Relaxed point defects in GaAl2P3 (Cmc21)

Each is one defect in a periodic cell, named by the atoms that it adds and removes. Nearby atoms may have rearranged, and its site needn't be the most stable one. Unless it was free, the lattice is the bulk crystal's, which may come from another functional.

Si in place of one P atom (Al24Ga12P35Si, charge +1), relaxed in HSE06:
72
Lattice="11.5803 0 0 0 0 12.699 5.7902 -10.0271 6.3495" pbc="T T T"
P 9.656 -1.294 2.342
P 1.855 -1.116 2.377
P 5.782 -1.128 2.367
Ga 11.593 -2.358 3.186
Al 7.698 -2.273 3.216
Al 3.809 -2.213 3.182
P 13.557 -5.568 5.545
P 5.789 -5.549 5.519
P 9.651 -5.575 5.564
P 11.588 -2.286 5.558
P 3.859 -2.19 5.55
P 7.701 -2.227 5.577
P 11.66 -8.844 5.65
Ga 5.786 -7.802 6.234
Al 9.641 -7.803 6.341
Al 13.716 -7.795 6.302
Al 3.885 -4.42 6.35
Al 1.904 -1.119 6.348
Al 7.713 -4.466 6.353
Ga 11.607 -4.512 6.365
Al 9.664 -1.212 6.404
Ga 5.784 -1.106 6.396
Si 5.314 -7.561 8.561
P 14.456 -7.61 8.591
P 9.373 -7.803 8.724
P 11.653 -4.599 8.74
P 7.743 -4.436 8.729
P 3.917 -4.243 8.721
P 9.69 -1.209 8.748
P 1.884 -1.092 8.715
P 5.819 -1.04 8.768
Al 7.363 -8.948 9.547
Al 9.641 -5.58 9.548
Al 13.714 -5.516 9.527
Ga 11.62 -2.333 9.534
Al 7.719 -2.224 9.537
Al 3.855 -2.079 9.538
Ga 5.774 -5.44 9.553
Ga 11.029 -9.142 9.69
Al 15.502 -9.295 9.764
P 7.671 -8.911 11.895
P 11.546 -8.892 11.932
P 9.647 -5.569 11.913
P 13.551 -5.569 11.886
P 5.791 -5.539 11.921
P 11.597 -2.278 11.906
P 3.858 -2.183 11.909
P 7.705 -2.223 11.911
P 15.457 -8.984 12.042
Ga 5.797 -7.758 12.73
Al 9.601 -7.782 12.723
Al 13.523 -7.784 12.673
Ga 11.6 -4.494 12.705
Al 3.874 -4.419 12.696
Al 7.719 -4.443 12.71
Al 1.909 -1.113 12.697
Ga 5.789 -1.072 12.678
Al 9.666 -1.146 12.652
P 13.528 -7.812 15.045
P 5.778 -7.763 15.082
P 9.639 -7.819 15.098
P 11.592 -4.553 15.077
P 7.71 -4.467 15.077
P 3.844 -4.42 15.061
Al 15.46 -8.975 15.772
Al 7.686 -8.906 15.867
Ga 11.609 -8.858 15.933
Al 9.63 -5.595 15.887
Al 13.547 -5.597 15.87
Ga 5.767 -5.535 15.866
P 15.505 -8.991 18.113
P 7.736 -8.926 18.231

Si in place of one P atom (Al24Ga12P35Si, atomic moments summing to 0.5 μB), relaxed in HSE06:
72
Lattice="11.5803 0 0 0 0 12.699 5.7902 -10.0271 6.3495" pbc="T T T"
P 9.628 -1.172 2.369
P 1.913 -1.137 2.367
P 5.779 -1.119 2.382
Al 7.7 -2.254 3.179
Ga 11.567 -2.257 3.182
Al 3.855 -2.239 3.179
P 5.793 -5.563 5.525
P 9.649 -5.572 5.557
P 13.515 -5.576 5.56
P 3.859 -2.231 5.552
P 7.713 -2.23 5.553
P 11.576 -2.239 5.557
Ga 5.787 -7.792 6.327
Al 9.635 -7.805 6.339
Al 13.527 -7.809 6.343
Al 3.871 -4.465 6.35
Al 7.713 -4.459 6.348
Ga 11.584 -4.466 6.361
Al 1.924 -1.133 6.356
Ga 5.787 -1.114 6.358
Al 9.647 -1.134 6.363
Si 5.745 -7.761 8.697
P 9.629 -7.798 8.722
P 13.531 -7.817 8.725
P 3.88 -4.455 8.728
P 11.595 -4.477 8.737
P 7.741 -4.418 8.724
P 1.925 -1.128 8.725
P 5.789 -1.11 8.733
P 9.664 -1.123 8.729
Ga 11.582 -8.922 9.53
Al 9.647 -5.564 9.523
Al 13.538 -5.583 9.522
Al 3.863 -2.23 9.521
Al 7.729 -2.21 9.526
Ga 11.583 -2.248 9.537
Al 7.767 -8.981 9.589
Al 15.425 -9.013 9.575
Ga 5.84 -5.55 9.552
P 7.718 -8.92 11.937
P 11.575 -8.914 11.902
P 15.427 -8.934 11.935
P 9.651 -5.568 11.898
P 13.514 -5.576 11.898
P 5.796 -5.546 11.927
P 3.859 -2.224 11.897
P 7.718 -2.224 11.901
P 11.579 -2.234 11.912
Ga 5.773 -7.78 12.702
Al 9.654 -7.791 12.703
Al 13.502 -7.8 12.703
Al 3.855 -4.451 12.699
Ga 11.585 -4.462 12.706
Al 7.726 -4.449 12.706
Al 1.926 -1.107 12.685
Ga 5.788 -1.113 12.703
Al 9.647 -1.11 12.69
P 5.783 -7.799 15.074
P 9.65 -7.801 15.076
P 13.5 -7.803 15.075
P 3.849 -4.459 15.071
P 7.719 -4.469 15.074
P 11.58 -4.478 15.084
Al 7.718 -8.92 15.854
Ga 11.576 -8.916 15.887
Al 15.435 -8.922 15.854
Ga 5.786 -5.569 15.864
Al 9.645 -5.579 15.881
Al 13.512 -5.581 15.882
P 7.72 -8.918 18.219
P 15.44 -8.921 18.216
P 11.58 -8.91 18.265
